Relaxed structures from a DFT study of H at the Σ13 (431)[-111] symmetric tilt grain boundary in fcc Cu

They can include metastable forms and reference structures, such as a clean host or a free molecule. Learned potentials proposed many of the starting structures, and made any amorphous part.

A slab (204 Cu and 1 H atoms), relaxed in r2SCAN with the first 30 atoms held:
205
Lattice="8.2576 5.2632 0 -2.0644 10.5264 0 0 0 36.46" pbc="T T F"
Cu -0.029 3.389 15.951
Cu 2.035 8.652 15.951
Cu 4.101 13.914 15.951
Cu 2.105 2.071 16.213
Cu 4.17 7.334 16.213
Cu 6.234 12.597 16.213
Cu 0.033 5.803 16.358
Cu 6.226 5.803 16.358
Cu 2.098 11.066 16.358
Cu -0.005 1.479 17.526
Cu 4.051 5.285 17.508
Cu 2.059 6.742 17.526
Cu -0.078 10.548 17.508
Cu 6.115 10.548 17.508
Cu 4.125 12.004 17.526
Cu 4.105 2.859 17.551
Cu 1.799 4.215 17.596
Cu -0.025 8.122 17.551
Cu 6.169 8.122 17.551
Cu 3.864 9.479 17.596
Cu 5.928 14.742 17.596
Cu 0.005 5.762 18.693
Cu 6.199 5.762 18.693
Cu 2.071 11.025 18.693
Cu 2.086 2.026 18.859
Cu 4.151 7.29 18.859
Cu 6.215 12.553 18.859
Cu -0.052 3.346 19.14
Cu 2.012 8.609 19.14
Cu 4.077 13.871 19.14
Cu 4.17 4.81 6.5
Cu 0.041 10.073 6.499
Cu 6.235 10.072 6.5
Cu 0.015 3.399 6.797
Cu 2.08 8.663 6.797
Cu 4.144 13.926 6.797
Cu 2.07 1.972 7.096
Cu 4.135 7.236 7.096
Cu 6.199 12.499 7.096
Cu 0.016 5.819 7.393
Cu 6.21 5.82 7.393
Cu 2.08 11.083 7.394
Cu 2.071 4.391 7.724
Cu 4.135 9.655 7.725
Cu 6.2 14.918 7.724
Cu 4.127 2.946 8.06
Cu -0.002 8.21 8.06
Cu 6.191 8.21 8.061
Cu 0 1.536 8.405
Cu 2.064 6.799 8.404
Cu 4.129 12.062 8.404
Cu 4.126 5.414 8.816
Cu -0.003 10.677 8.816
Cu 6.19 10.677 8.816
Cu 0.013 3.986 9.158
Cu 6.207 3.986 9.158
Cu 2.078 9.249 9.158
Cu 2.074 2.581 9.514
Cu 4.138 7.844 9.514
Cu 6.203 13.107 9.514
Cu 0.024 6.424 9.844
Cu 6.218 6.424 9.844
Cu 2.089 11.687 9.844
Cu 2.082 5.007 10.208
Cu 4.146 10.271 10.208
Cu 6.211 15.534 10.208
Cu 4.141 3.58 10.53
Cu 0.012 8.844 10.53
Cu 6.206 8.844 10.53
Cu 0.02 2.168 10.908
Cu 2.084 7.431 10.909
Cu 4.149 12.695 10.908
Cu 4.155 6.022 11.25
Cu 0.026 11.285 11.251
Cu 6.22 11.285 11.251
Cu 0.023 4.593 11.588
Cu 6.216 4.593 11.589
Cu 2.087 9.856 11.589
Cu 2.075 3.183 11.972
Cu 4.139 8.446 11.972
Cu 6.203 13.71 11.972
Cu 0.032 7.027 12.297
Cu 6.225 7.026 12.297
Cu 2.096 12.29 12.297
Cu 0.04 0.352 12.669
Cu 2.105 5.615 12.67
Cu 4.169 10.879 12.67
Cu 4.141 4.177 12.952
Cu 0.012 9.44 12.953
Cu 6.206 9.44 12.953
Cu 0.019 2.777 13.398
Cu 2.083 8.04 13.399
Cu 4.148 13.303 13.397
Cu 2.108 1.382 13.715
Cu 4.172 6.645 13.715
Cu 6.237 11.909 13.715
Cu 0.047 5.194 14.009
Cu 6.24 5.194 14.009
Cu 2.111 10.457 14.009
Cu 2.052 3.799 14.467
Cu 4.117 9.062 14.467
Cu 6.181 14.325 14.467
Cu 0.03 7.64 14.772
Cu 6.224 7.64 14.771
Cu 2.095 12.903 14.771
Cu 0.075 0.946 15.132
Cu 2.14 6.208 15.133
Cu 4.204 11.472 15.132
Cu 4.161 4.746 15.293
Cu 0.032 10.01 15.293
Cu 6.226 10.009 15.293
Cu 4.115 4.693 19.725
Cu -0.013 9.958 19.724
Cu 6.179 9.957 19.724
Cu 0.041 0.891 19.913
Cu 2.105 6.155 19.914
Cu 4.169 11.418 19.914
Cu 0.002 7.591 20.292
Cu 6.196 7.591 20.292
Cu 2.067 12.855 20.292
Cu 2.022 3.752 20.6
Cu 4.087 9.015 20.603
Cu 6.15 14.278 20.601
Cu 0.005 5.144 21.044
Cu 6.197 5.144 21.044
Cu 2.069 10.408 21.044
Cu 2.072 1.325 21.338
Cu 4.137 6.589 21.337
Cu 6.201 11.851 21.337
Cu -0.009 2.721 21.665
Cu 2.055 7.985 21.666
Cu 4.119 13.246 21.671
Cu 4.11 4.129 22.092
Cu -0.018 9.391 22.086
Cu 6.175 9.391 22.089
Cu 0.004 0.3 22.384
Cu 2.069 5.562 22.384
Cu 4.133 10.826 22.386
Cu -0.003 6.974 22.757
Cu 6.19 6.975 22.756
Cu 2.063 12.24 22.755
Cu 2.048 3.131 23.086
Cu 4.112 8.394 23.091
Cu 6.176 13.655 23.086
Cu -0.008 4.539 23.462
Cu 6.182 4.538 23.46
Cu 2.057 9.804 23.463
Cu 4.122 5.97 23.802
Cu -0.006 11.231 23.798
Cu 6.186 11.229 23.8
Cu -0.008 2.121 24.141
Cu 2.056 7.38 24.139
Cu 4.12 12.642 24.153
Cu 4.114 3.531 24.523
Cu -0.015 8.794 24.51
Cu 6.179 8.796 24.515
Cu 2.055 4.952 24.846
Cu 6.18 15.479 24.843
Cu 4.119 10.218 24.855
Cu -0.011 6.366 25.204
Cu 6.186 6.368 25.204
Cu 2.057 11.635 25.2
Cu 2.052 2.52 25.554
Cu 4.114 7.79 25.562
Cu 6.174 13.042 25.552
Cu -0.015 3.938 25.913
Cu 6.176 3.935 25.908
Cu 2.049 9.191 25.906
Cu -0.021 10.621 26.246
Cu 4.113 5.36 26.253
Cu 6.176 10.622 26.257
Cu -0.004 1.517 26.602
Cu 2.056 6.777 26.603
Cu 4.116 12.038 26.636
Cu -0.024 8.186 26.943
Cu 6.173 8.196 26.948
Cu 4.111 2.922 26.975
Cu 2.049 4.339 27.286
Cu 4.104 9.618 27.311
Cu 6.181 14.866 27.281
Cu -0.032 5.765 27.641
Cu 6.163 5.769 27.634
Cu 2.019 11.017 27.607
Cu 2.051 1.886 28.059
Cu 4.099 7.145 28.051
Cu 6.162 12.41 28.06
Cu -0.029 3.301 28.385
Cu 2.033 8.567 28.391
Cu 4.112 13.848 28.373
Cu 4.107 4.739 28.729
Cu -0.014 10.002 28.724
Cu 6.165 10.008 28.736
Cu -0.004 0.907 29.049
Cu 2.051 6.173 29.055
Cu 4.128 11.454 29.138
Cu -0.017 7.59 29.362
Cu 6.183 7.585 29.358
Cu 2.067 12.857 29.418
Cu 2.052 3.755 29.647
Cu 6.185 14.285 29.648
Cu 4.125 8.98 29.657
Cu 0.015 5.158 29.954
Cu 6.212 5.167 29.951
Cu 2.082 10.419 29.952
H 2.957 11.777 30.443

A slab (203 Cu and 1 H atoms), relaxed in r2SCAN with the first 30 atoms held:
204
Lattice="8.2576 5.2632 0 -2.0644 10.5264 0 0 0 36.46" pbc="T T F"
Cu -0.029 3.389 15.951
Cu 2.035 8.652 15.951
Cu 4.101 13.914 15.951
Cu 2.105 2.071 16.213
Cu 4.17 7.334 16.213
Cu 6.234 12.597 16.213
Cu 0.033 5.803 16.358
Cu 6.226 5.803 16.358
Cu 2.098 11.066 16.358
Cu -0.005 1.479 17.526
Cu 4.051 5.285 17.508
Cu 2.059 6.742 17.526
Cu -0.078 10.548 17.508
Cu 6.115 10.548 17.508
Cu 4.125 12.004 17.526
Cu 4.105 2.859 17.551
Cu 1.799 4.215 17.596
Cu -0.025 8.122 17.551
Cu 6.169 8.122 17.551
Cu 3.864 9.479 17.596
Cu 5.928 14.742 17.596
Cu 0.005 5.762 18.693
Cu 6.199 5.762 18.693
Cu 2.071 11.025 18.693
Cu 2.086 2.026 18.859
Cu 4.151 7.29 18.859
Cu 6.215 12.553 18.859
Cu -0.052 3.346 19.14
Cu 2.012 8.609 19.14
Cu 4.077 13.871 19.14
Cu 4.171 4.809 6.5
Cu 0.042 10.072 6.501
Cu 6.235 10.072 6.5
Cu 0.016 3.399 6.798
Cu 2.08 8.662 6.797
Cu 4.145 13.926 6.797
Cu 2.071 1.973 7.097
Cu 4.135 7.236 7.096
Cu 6.2 12.499 7.096
Cu 0.017 5.82 7.393
Cu 6.21 5.819 7.394
Cu 2.081 11.083 7.394
Cu 2.071 4.391 7.725
Cu 4.136 9.655 7.724
Cu 6.2 14.918 7.724
Cu 4.127 2.947 8.061
Cu -0.002 8.21 8.061
Cu 6.191 8.21 8.061
Cu 0 1.536 8.405
Cu 2.065 6.799 8.405
Cu 4.129 12.062 8.405
Cu 4.126 5.414 8.817
Cu -0.003 10.677 8.817
Cu 6.191 10.678 8.817
Cu 0.013 3.986 9.158
Cu 6.207 3.987 9.158
Cu 2.078 9.25 9.158
Cu 2.074 2.581 9.515
Cu 4.138 7.844 9.514
Cu 6.203 13.108 9.514
Cu 0.024 6.424 9.844
Cu 6.217 6.424 9.844
Cu 2.089 11.687 9.844
Cu 2.082 5.008 10.209
Cu 4.146 10.271 10.208
Cu 6.211 15.534 10.208
Cu 4.141 3.581 10.53
Cu 0.012 8.844 10.531
Cu 6.205 8.844 10.531
Cu 0.02 2.168 10.908
Cu 2.084 7.432 10.908
Cu 4.148 12.695 10.908
Cu 4.155 6.022 11.251
Cu 0.026 11.286 11.252
Cu 6.22 11.286 11.251
Cu 0.022 4.593 11.589
Cu 6.215 4.593 11.589
Cu 2.086 9.856 11.589
Cu 2.075 3.183 11.972
Cu 4.139 8.446 11.972
Cu 6.203 13.71 11.971
Cu 0.031 7.027 12.297
Cu 6.225 7.027 12.297
Cu 2.096 12.29 12.297
Cu 0.039 0.352 12.67
Cu 2.104 5.616 12.67
Cu 4.168 10.879 12.669
Cu 4.141 4.176 12.953
Cu 0.012 9.44 12.953
Cu 6.205 9.44 12.953
Cu 0.019 2.777 13.398
Cu 2.083 8.04 13.398
Cu 4.147 13.303 13.398
Cu 2.107 1.382 13.716
Cu 4.172 6.645 13.716
Cu 6.236 11.909 13.716
Cu 0.046 5.194 14.009
Cu 6.24 5.194 14.009
Cu 2.11 10.457 14.01
Cu 2.052 3.799 14.466
Cu 4.116 9.062 14.466
Cu 6.181 14.325 14.466
Cu 0.03 7.64 14.771
Cu 6.224 7.64 14.771
Cu 2.095 12.903 14.771
Cu 0.074 0.945 15.132
Cu 2.14 6.208 15.133
Cu 4.203 11.472 15.132
Cu 4.161 4.746 15.293
Cu 0.032 10.01 15.294
Cu 6.226 10.009 15.293
Cu 4.115 4.693 19.724
Cu -0.012 9.959 19.724
Cu 6.18 9.957 19.725
Cu 0.041 0.896 19.916
Cu 2.105 6.156 19.914
Cu 4.169 11.419 19.913
Cu 0.002 7.592 20.292
Cu 6.196 7.592 20.292
Cu 2.065 12.855 20.293
Cu 2.021 3.753 20.603
Cu 4.087 9.015 20.601
Cu 6.152 14.281 20.596
Cu 0.005 5.146 21.043
Cu 6.198 5.146 21.043
Cu 2.069 10.409 21.044
Cu 2.072 1.326 21.342
Cu 4.137 6.588 21.338
Cu 6.202 11.853 21.337
Cu -0.01 2.724 21.673
Cu 2.055 7.987 21.666
Cu 4.12 13.251 21.663
Cu 4.111 4.13 22.09
Cu -0.018 9.393 22.087
Cu 6.176 9.392 22.09
Cu 0.005 0.302 22.383
Cu 2.068 5.564 22.384
Cu 4.133 10.828 22.38
Cu -0.002 6.977 22.758
Cu 6.191 6.977 22.757
Cu 2.062 12.24 22.757
Cu 2.046 3.131 23.088
Cu 4.112 8.395 23.085
Cu 6.177 13.66 23.084
Cu -0.008 4.546 23.466
Cu 6.184 4.544 23.461
Cu 2.055 9.806 23.463
Cu 4.123 5.971 23.803
Cu -0.007 11.23 23.808
Cu 6.187 11.231 23.797
Cu -0.01 2.119 24.15
Cu 2.056 7.386 24.14
Cu 4.12 12.649 24.137
Cu 4.112 3.535 24.515
Cu -0.013 8.8 24.516
Cu 6.179 8.795 24.518
Cu 2.058 4.958 24.848
Cu 4.117 10.219 24.838
Cu 6.184 15.484 24.841
Cu -0.007 6.378 25.21
Cu 6.184 6.368 25.212
Cu 2.049 11.632 25.208
Cu 6.179 13.044 25.543
Cu 2.046 2.521 25.55
Cu 4.113 7.789 25.552
Cu -0.016 3.937 25.908
Cu 6.172 3.944 25.904
Cu 2.049 9.202 25.911
Cu 4.127 5.37 26.262
Cu -0.023 10.62 26.282
Cu 6.179 10.625 26.253
Cu -0.018 1.507 26.618
Cu 2.055 6.788 26.601
Cu 4.113 12.04 26.589
Cu 4.115 2.933 26.947
Cu 6.171 8.184 26.946
Cu -0.025 8.213 26.968
Cu 2.048 4.351 27.279
Cu 4.116 9.614 27.283
Cu 6.151 14.866 27.26
Cu -0.029 5.762 27.632
Cu 2.026 11.017 27.646
Cu 6.175 5.742 27.718
Cu 2.046 1.909 28.024
Cu 4.103 7.155 28.044
Cu 6.161 12.423 28.038
Cu -0.024 3.292 28.381
Cu 2.03 8.571 28.399
Cu 4.106 13.856 28.373
Cu 4.122 4.744 28.705
Cu 6.184 10.028 28.729
Cu -0.013 10.031 28.82
Cu 4.134 11.464 29.047
Cu -0.011 0.903 29.066
Cu 2.069 6.17 29.051
Cu 6.176 7.621 29.319
Cu 2.051 12.845 29.338
Cu -0.005 7.544 29.354
Cu 2.072 3.753 29.639
Cu 4.13 9.026 29.64
Cu 6.196 14.26 29.609
Cu 0.038 5.135 29.952
Cu 2.137 10.434 29.97
H -1.211 10.366 30.108

A slab (204 Cu and 1 H atoms), relaxed in r2SCAN with the first 30 atoms held:
205
Lattice="8.2576 5.2632 0 -2.0644 10.5264 0 0 0 36.46" pbc="T T F"
Cu -0.029 3.389 15.951
Cu 2.035 8.652 15.951
Cu 4.101 13.914 15.951
Cu 2.105 2.071 16.213
Cu 4.17 7.334 16.213
Cu 6.234 12.597 16.213
Cu 0.033 5.803 16.358
Cu 6.226 5.803 16.358
Cu 2.098 11.066 16.358
Cu -0.005 1.479 17.526
Cu 4.051 5.285 17.508
Cu 2.059 6.742 17.526
Cu -0.078 10.548 17.508
Cu 6.115 10.548 17.508
Cu 4.125 12.004 17.526
Cu 4.105 2.859 17.551
Cu 1.799 4.215 17.596
Cu -0.025 8.122 17.551
Cu 6.169 8.122 17.551
Cu 3.864 9.479 17.596
Cu 5.928 14.742 17.596
Cu 0.005 5.762 18.693
Cu 6.199 5.762 18.693
Cu 2.071 11.025 18.693
Cu 2.086 2.026 18.859
Cu 4.151 7.29 18.859
Cu 6.215 12.553 18.859
Cu -0.052 3.346 19.14
Cu 2.012 8.609 19.14
Cu 4.077 13.871 19.14
H 1.635 3.429 6.256
Cu 4.243 4.814 6.493
Cu 0.07 10.058 6.496
Cu 6.241 10.078 6.507
Cu 0.015 3.394 6.779
Cu 2.103 8.654 6.799
Cu 4.184 13.927 6.805
Cu 2.085 1.967 7.062
Cu 4.16 7.231 7.099
Cu 6.221 12.506 7.098
Cu 0.014 5.832 7.414
Cu 6.248 5.83 7.399
Cu 2.096 11.078 7.4
Cu 2.099 4.394 7.652
Cu 4.147 9.647 7.733
Cu 6.232 14.929 7.728
Cu 4.165 2.941 8.076
Cu 0.02 8.213 8.07
Cu 6.218 8.214 8.064
Cu 0.011 1.536 8.441
Cu 2.082 6.789 8.401
Cu 4.153 12.055 8.403
Cu 4.14 5.406 8.809
Cu 0.017 10.697 8.805
Cu 6.207 10.674 8.821
Cu 0.025 3.985 9.171
Cu 6.231 3.99 9.161
Cu 2.094 9.24 9.162
Cu 2.092 2.58 9.521
Cu 4.156 7.839 9.517
Cu 6.221 13.108 9.514
Cu 0.041 6.423 9.85
Cu 2.105 11.682 9.845
Cu 6.224 6.42 9.854
Cu 2.094 4.995 10.172
Cu 4.162 10.267 10.208
Cu 6.23 15.53 10.217
Cu 4.156 3.58 10.532
Cu 6.215 8.841 10.539
Cu 0.027 8.851 10.527
Cu 0.032 2.169 10.918
Cu 2.098 7.426 10.91
Cu 4.162 12.694 10.907
Cu 4.162 6.018 11.252
Cu 0.039 11.284 11.254
Cu 6.233 11.284 11.25
Cu 0.036 4.595 11.596
Cu 6.227 4.591 11.591
Cu 2.099 9.854 11.588
Cu 2.087 3.184 11.976
Cu 4.146 8.444 11.976
Cu 6.213 13.707 11.976
Cu 0.041 7.029 12.296
Cu 6.232 7.025 12.302
Cu 2.105 12.29 12.295
Cu 0.047 0.351 12.672
Cu 2.111 5.61 12.656
Cu 4.179 10.876 12.668
Cu 4.151 4.176 12.954
Cu 0.021 9.439 12.954
Cu 6.215 9.44 12.955
Cu 0.026 2.778 13.403
Cu 2.088 8.04 13.399
Cu 4.155 13.301 13.399
Cu 2.112 1.382 13.716
Cu 4.176 6.643 13.716
Cu 6.243 11.907 13.716
Cu 0.052 5.198 14.011
Cu 6.244 5.192 14.01
Cu 2.117 10.458 14.007
Cu 2.057 3.801 14.47
Cu 4.12 9.061 14.467
Cu 6.187 14.325 14.468
Cu 0.033 7.641 14.773
Cu 6.226 7.64 14.773
Cu 2.097 12.903 14.769
Cu 0.077 0.944 15.134
Cu 2.141 6.209 15.127
Cu 4.207 11.47 15.132
Cu 4.164 4.747 15.294
Cu 0.037 10.011 15.293
Cu 6.228 10.009 15.294
Cu 4.113 4.694 19.724
Cu -0.016 9.958 19.724
Cu 6.177 9.956 19.724
Cu 0.039 0.893 19.913
Cu 2.103 6.156 19.913
Cu 4.168 11.419 19.915
Cu 0 7.591 20.292
Cu 6.194 7.591 20.293
Cu 2.064 12.855 20.292
Cu 2.019 3.752 20.601
Cu 4.083 9.015 20.602
Cu 6.147 14.279 20.602
Cu 0 5.144 21.046
Cu 6.194 5.145 21.045
Cu 2.065 10.408 21.045
Cu 2.069 1.326 21.34
Cu 4.133 6.589 21.34
Cu 6.198 11.852 21.339
Cu -0.014 2.723 21.668
Cu 2.051 7.985 21.667
Cu 4.115 13.249 21.667
Cu 4.106 4.129 22.088
Cu -0.024 9.392 22.088
Cu 6.17 9.392 22.089
Cu -0.001 0.301 22.385
Cu 2.063 5.563 22.385
Cu 4.128 10.827 22.386
Cu -0.008 6.976 22.758
Cu 6.185 6.976 22.759
Cu 2.057 12.239 22.758
Cu 2.041 3.132 23.09
Cu 4.106 8.395 23.09
Cu 6.17 13.658 23.09
Cu -0.016 4.542 23.466
Cu 6.177 4.542 23.465
Cu 2.048 9.805 23.465
Cu 4.115 5.968 23.802
Cu -0.014 11.232 23.801
Cu 6.179 11.232 23.802
Cu -0.016 2.121 24.144
Cu 2.048 7.384 24.143
Cu 4.113 12.648 24.143
Cu 4.106 3.534 24.515
Cu -0.023 8.797 24.515
Cu 6.17 8.797 24.515
Cu 2.045 4.955 24.849
Cu 4.109 10.218 24.849
Cu 6.174 15.482 24.849
Cu -0.019 6.37 25.209
Cu 6.175 6.37 25.209
Cu 2.046 11.633 25.208
Cu 2.039 2.521 25.557
Cu 4.103 7.785 25.557
Cu 6.168 13.048 25.557
Cu -0.027 3.938 25.916
Cu 6.166 3.938 25.915
Cu 2.038 9.201 25.915
Cu 4.102 5.361 26.258
Cu -0.027 10.625 26.258
Cu 6.166 10.625 26.258
Cu -0.021 1.518 26.606
Cu 2.044 6.781 26.606
Cu 4.108 12.044 26.606
Cu 4.096 2.932 26.953
Cu -0.032 8.195 26.953
Cu 6.161 8.196 26.953
Cu 2.035 4.342 27.29
Cu 4.099 9.606 27.291
Cu 6.163 14.869 27.291
Cu -0.046 5.765 27.642
Cu 6.147 5.766 27.643
Cu 2.018 11.029 27.642
Cu 2.021 1.889 28.058
Cu 4.085 7.152 28.057
Cu 6.15 12.416 28.057
Cu -0.045 3.301 28.394
Cu 2.02 8.565 28.393
Cu 4.084 13.828 28.393
Cu 4.092 4.745 28.737
Cu -0.037 10.008 28.736
Cu 6.157 10.009 28.736
Cu -0.029 0.91 29.058
Cu 2.035 6.173 29.058
Cu 4.1 11.437 29.058
Cu -0.036 7.588 29.364
Cu 6.157 7.589 29.365
Cu 2.028 12.852 29.365
Cu 2.035 3.756 29.656
Cu 4.099 9.019 29.656
Cu 6.163 14.282 29.656
Cu -0.001 5.161 29.96
Cu 6.191 5.16 29.96
Cu 2.063 10.424 29.959

A slab (204 Cu and 1 H atoms), relaxed in r2SCAN with the first 30 atoms held:
205
Lattice="8.2576 5.2632 0 -2.0644 10.5264 0 0 0 36.46" pbc="T T F"
Cu -0.029 3.389 15.951
Cu 2.035 8.652 15.951
Cu 4.101 13.914 15.951
Cu 2.105 2.071 16.213
Cu 4.17 7.334 16.213
Cu 6.234 12.597 16.213
Cu 0.033 5.803 16.358
Cu 6.226 5.803 16.358
Cu 2.098 11.066 16.358
Cu -0.005 1.479 17.526
Cu 4.051 5.285 17.508
Cu 2.059 6.742 17.526
Cu -0.078 10.548 17.508
Cu 6.115 10.548 17.508
Cu 4.125 12.004 17.526
Cu 4.105 2.859 17.551
Cu 1.799 4.215 17.596
Cu -0.025 8.122 17.551
Cu 6.169 8.122 17.551
Cu 3.864 9.479 17.596
Cu 5.928 14.742 17.596
Cu 0.005 5.762 18.693
Cu 6.199 5.762 18.693
Cu 2.071 11.025 18.693
Cu 2.086 2.026 18.859
Cu 4.151 7.29 18.859
Cu 6.215 12.553 18.859
Cu -0.052 3.346 19.14
Cu 2.012 8.609 19.14
Cu 4.077 13.871 19.14
Cu 4.171 4.808 6.5
Cu 0.042 10.072 6.5
Cu 6.235 10.072 6.5
Cu 0.016 3.399 6.796
Cu 2.08 8.662 6.797
Cu 4.145 13.925 6.796
Cu 2.07 1.972 7.096
Cu 4.135 7.235 7.096
Cu 6.199 12.499 7.096
Cu 0.017 5.819 7.393
Cu 6.21 5.818 7.393
Cu 2.081 11.082 7.393
Cu 2.071 4.391 7.723
Cu 4.136 9.654 7.724
Cu 6.2 14.917 7.723
Cu 4.127 2.946 8.06
Cu -0.002 8.209 8.061
Cu 6.191 8.209 8.061
Cu 0 1.535 8.404
Cu 2.065 6.798 8.404
Cu 4.129 12.061 8.404
Cu 4.126 5.414 8.816
Cu -0.003 10.677 8.816
Cu 6.19 10.677 8.816
Cu 0.013 3.986 9.157
Cu 6.207 3.986 9.158
Cu 2.078 9.249 9.158
Cu 2.074 2.58 9.514
Cu 4.138 7.843 9.514
Cu 6.203 13.107 9.514
Cu 0.024 6.423 9.843
Cu 6.218 6.423 9.844
Cu 2.089 11.686 9.843
Cu 2.082 5.006 10.207
Cu 4.146 10.27 10.208
Cu 6.211 15.533 10.208
Cu 4.141 3.58 10.53
Cu 0.012 8.843 10.531
Cu 6.205 8.843 10.53
Cu 0.02 2.168 10.908
Cu 2.084 7.431 10.908
Cu 4.149 12.694 10.908
Cu 4.155 6.021 11.251
Cu 0.026 11.285 11.251
Cu 6.22 11.285 11.251
Cu 0.022 4.592 11.588
Cu 6.216 4.593 11.589
Cu 2.087 9.856 11.589
Cu 2.075 3.182 11.972
Cu 4.139 8.446 11.972
Cu 6.203 13.709 11.972
Cu 0.032 7.026 12.297
Cu 6.225 7.026 12.297
Cu 2.096 12.29 12.297
Cu 0.04 0.351 12.67
Cu 2.104 5.615 12.669
Cu 4.169 10.878 12.669
Cu 4.141 4.176 12.952
Cu 0.012 9.439 12.953
Cu 6.205 9.44 12.953
Cu 0.019 2.776 13.397
Cu 2.083 8.04 13.397
Cu 4.148 13.303 13.397
Cu 2.108 1.381 13.717
Cu 4.172 6.645 13.716
Cu 6.237 11.908 13.716
Cu 0.046 5.193 14.009
Cu 6.239 5.194 14.01
Cu 2.11 10.457 14.009
Cu 2.052 3.799 14.466
Cu 4.116 9.062 14.466
Cu 6.181 14.325 14.467
Cu 0.031 7.639 14.771
Cu 6.223 7.639 14.771
Cu 2.095 12.903 14.77
Cu 0.075 0.945 15.132
Cu 2.139 6.208 15.132
Cu 4.204 11.471 15.132
Cu 4.161 4.745 15.293
Cu 0.032 10.008 15.294
Cu 6.225 10.009 15.293
Cu 4.115 4.696 19.723
Cu -0.014 9.956 19.723
Cu 6.179 9.956 19.724
Cu 0.04 0.892 19.915
Cu 2.105 6.156 19.912
Cu 4.17 11.419 19.915
Cu 0.002 7.59 20.294
Cu 6.195 7.59 20.292
Cu 2.067 12.854 20.291
Cu 2.023 3.753 20.601
Cu 4.086 9.014 20.603
Cu 6.151 14.278 20.6
Cu 0.004 5.143 21.044
Cu 6.198 5.144 21.044
Cu 2.07 10.407 21.044
Cu 2.072 1.325 21.337
Cu 4.136 6.587 21.345
Cu 6.202 11.85 21.34
Cu -0.009 2.721 21.666
Cu 2.055 7.985 21.666
Cu 4.119 13.247 21.669
Cu 4.112 4.129 22.086
Cu -0.017 9.391 22.087
Cu 6.175 9.389 22.088
Cu 0.003 0.298 22.385
Cu 2.069 5.565 22.382
Cu 4.133 10.825 22.387
Cu -0.001 6.972 22.759
Cu 6.189 6.972 22.758
Cu 2.061 12.238 22.758
Cu 2.048 3.131 23.086
Cu 4.11 8.392 23.089
Cu 6.177 13.654 23.087
Cu -0.009 4.54 23.463
Cu 6.184 4.539 23.464
Cu 2.056 9.803 23.464
Cu 4.121 5.961 23.816
Cu -0.008 11.23 23.799
Cu 6.188 11.228 23.802
Cu -0.011 2.118 24.139
Cu 2.056 7.385 24.145
Cu 4.119 12.646 24.145
Cu 4.116 3.533 24.512
Cu -0.015 8.793 24.511
Cu 6.175 8.791 24.512
Cu 2.055 4.955 24.841
Cu 4.119 10.214 24.849
Cu 6.182 15.478 24.846
Cu -0.008 6.367 25.209
Cu 6.178 6.363 25.21
Cu 2.056 11.63 25.205
Cu 2.048 2.52 25.548
Cu 4.114 7.777 25.556
Cu 6.178 13.046 25.557
Cu -0.021 3.934 25.906
Cu 2.049 9.206 25.919
Cu 4.113 14.462 25.914
Cu -0.012 10.619 26.249
Cu 4.109 5.345 26.296
Cu 6.177 10.619 26.257
Cu -0.018 1.513 26.597
Cu 2.056 6.778 26.599
Cu 4.12 12.037 26.604
Cu 4.111 2.929 26.949
Cu -0.019 8.194 26.952
Cu 6.174 8.189 26.951
Cu 2.04 4.339 27.278
Cu 4.111 9.595 27.286
Cu 6.183 14.871 27.286
Cu -0.034 5.76 27.637
Cu 6.156 5.755 27.651
Cu 2.033 11.048 27.654
Cu 2.026 1.888 28.022
Cu 4.098 7.14 28.061
Cu 6.168 12.407 28.058
Cu -0.023 3.305 28.391
Cu 2.037 8.566 28.383
Cu 4.116 13.821 28.379
Cu -0.011 10.018 28.731
Cu 6.162 10 28.727
Cu 4.115 4.746 28.814
Cu 2.027 6.183 29.037
Cu 0.003 0.919 29.053
Cu 4.108 11.432 29.052
Cu -0.02 7.594 29.363
Cu 6.176 7.582 29.362
Cu 2.037 12.844 29.404
Cu 6.197 14.282 29.647
Cu 2.028 3.749 29.676
Cu 4.117 9.009 29.653
Cu -0.001 5.164 29.952
Cu 6.258 5.164 29.968
Cu 2.085 10.408 29.963
H 3.642 3.772 30.208
